Relaxed surfaces of SrTe (Pm-3m)

Miller indices refer to the conventional cell with roughly a = 4.1 Å. A slab's termination, or an adsorbate's site, needn't be the most stable one. Unless it was free, the lattice is the bulk crystal's, which may come from another functional.

A (211) slab (9 Sr and 9 Te atoms), relaxed in r2SCAN+rVV10 with the first 6 atoms held:
18
Lattice="5.7308 0 0 0 7.0188 0 0 0 28.6347" pbc="T T F"
Sr 2.865 0 12.663
Te 2.865 3.509 12.663
Te 0 1.17 14.317
Sr 0 4.679 14.317
Sr 2.865 2.34 15.972
Te 2.865 5.849 15.972
Te 0 3.831 7.702
Sr 0 0.23 7.934
Te 2.865 1 9.254
Sr 2.865 4.489 9.301
Sr 0 2.42 11.085
Te 0 5.924 11.117
Te 0 3.435 17.518
Sr 0 6.938 17.55
Sr 2.865 4.869 19.334
Te 2.865 1.339 19.381
Sr 0 2.109 20.701
Te 0 5.528 20.932

A (111) slab (14 Sr and 14 Te atoms), relaxed in r2SCAN+rVV10:
28
Lattice="5.7308 0 0 0 9.9261 0 0 0 31.7772" pbc="T T F"
Sr 0 0.102 8.027
Te 2.865 8.614 8.441
Te 0 3.179 8.826
Sr 0 6.366 9.914
Sr 2.865 1.94 10.096
Te 2.865 5.122 11.215
Te 0 9.745 11.25
Sr 2.865 8.279 12.298
Sr 0 3.346 12.442
Te 2.865 1.704 13.484
Te 0 6.574 13.591
Sr 2.865 5.006 14.719
Sr 0 9.893 14.712
Te 0 3.309 15.889
Te 2.865 8.272 15.889
Sr 2.865 1.612 17.058
Sr 0 6.651 17.065
Te 0 0.043 18.186
Te 2.865 4.913 18.293
Sr 0 3.271 19.335
Sr 2.865 8.264 19.48
Te 0 6.798 20.527
Te 2.865 1.495 20.562
Sr 2.865 4.678 21.681
Sr 0 0.251 21.863
Te 0 3.438 22.951
Te 2.865 7.93 23.336
Sr 0 6.515 23.75

A (321) slab (14 Sr and 14 Te atoms), relaxed in r2SCAN+rVV10 with the first 12 atoms held:
28
Lattice="7.0188 0 0 2.3396 8.754 0 0 0 29.4793" pbc="T T F"
Sr 2.34 5.002 12.032
Te 5.849 5.002 12.032
Te 3.509 1.876 13.115
Sr 7.019 1.876 13.115
Te 3.509 7.503 14.198
Sr 7.019 7.503 14.198
Te 1.17 4.377 15.281
Sr 4.679 4.377 15.281
Sr 2.34 1.251 16.364
Te 5.849 1.251 16.364
Sr 2.34 6.878 17.447
Te 5.849 6.878 17.447
Te 4.073 0.047 7.549
Sr 2.837 8.722 7.813
Te 3.61 5.68 8.75
Sr 7.077 5.814 8.896
Te 0.996 2.544 9.737
Sr 4.496 2.479 9.753
Sr 4.723 8.071 11.065
Te 8.249 8.102 11.056
Te 3.449 3.779 18.423
Sr 6.975 3.809 18.414
Te 1.343 0.582 19.742
Sr 4.862 0.648 19.726
Sr 4.621 6.066 20.583
Te 8.088 6.201 20.729
Sr 1.842 3.158 21.667
Te 5.285 3.079 21.93

A (100) slab (8 Sr and 8 Te atoms), relaxed in r2SCAN+rVV10 with the first 6 atoms held:
16
Lattice="5.7308 0 0 0 5.7308 0 0 0 31.6092" pbc="T T F"
Sr 0 0 13.778
Sr 2.865 2.865 13.778
Te 2.865 0 15.805
Te 0 2.865 15.805
Sr 0 0 17.831
Sr 2.865 2.865 17.831
Te 2.865 0 7.967
Sr 0 0 9.601
Sr 2.865 2.865 9.601
Te 0 2.865 11.258
Te 2.865 0 12.023
Te 0 2.865 19.586
Te 2.865 0 20.351
Sr 0 0 22.008
Sr 2.865 2.865 22.008
Te 0 2.865 23.642

A (221) slab (24 Sr and 24 Te atoms), relaxed in r2SCAN+rVV10 with the first 22 atoms held:
48
Lattice="9.0612 0 0 -3.6245 10.8734 0 0 0 31.6092" pbc="T T F"
Te 4.531 1.51 12.428
Te 2.718 6.947 12.428
Sr 5.437 4.833 13.103
Sr 3.624 10.269 13.103
Te -0.906 2.718 13.778
Te -2.718 8.155 13.778
Sr 1.812 0.604 14.454
Sr 0 6.041 14.454
Te 2.718 3.927 15.129
Te 0.906 9.363 15.129
Sr 5.437 1.812 15.805
Sr 3.624 7.249 15.805
Te 6.343 5.135 16.48
Te 4.531 10.571 16.48
Sr 0 3.02 17.155
Sr -1.812 8.457 17.155
Te 2.718 0.906 17.831
Te 0.906 6.343 17.831
Sr 3.624 4.229 18.506
Sr 1.812 9.665 18.506
Te 6.343 2.114 19.181
Te 4.531 7.551 19.181
Sr -3.588 10.862 8.084
Te 0.735 3.1 8.24
Te -1.13 8.828 8.353
Sr 1.339 6.399 8.935
Sr 3.525 1.228 9.209
Te 2.727 9.939 9.451
Te 4.419 4.503 9.641
Sr 7.263 2.666 10.433
Sr 5.47 7.618 10.413
Te 0.879 0.333 11.222
Te -0.878 5.747 11.208
Sr -0.024 9.042 11.719
Sr 1.831 3.645 11.768
Sr 7.23 5.416 19.841
Sr 0.024 0.019 19.89
Te 0.878 3.314 20.401
Te -0.879 8.728 20.387
Sr 3.591 1.443 21.196
Sr 1.798 6.396 21.176
Te 4.643 4.558 21.968
Te 2.71 9.996 22.158
Sr 5.536 7.833 22.4
Sr 7.722 2.662 22.674
Te 1.13 0.233 23.256
Te -0.735 5.961 23.369
Sr -0.036 9.073 23.525

A (110) slab (5 Sr and 5 Te atoms), relaxed in r2SCAN+rVV10 with the first 2 atoms held:
10
Lattice="4.0523 0 0 0 5.7308 0 0 0 26.8616" pbc="T T F"
Sr 0 0 13.431
Te 2.026 2.865 13.431
Te 2.026 2.865 7.68
Sr 0 0 7.843
Sr 0 2.865 10.528
Te 2.026 0 10.569
Te 2.026 0 16.293
Sr 0 2.865 16.334
Sr 0 0 19.019
Te 2.026 2.865 19.182
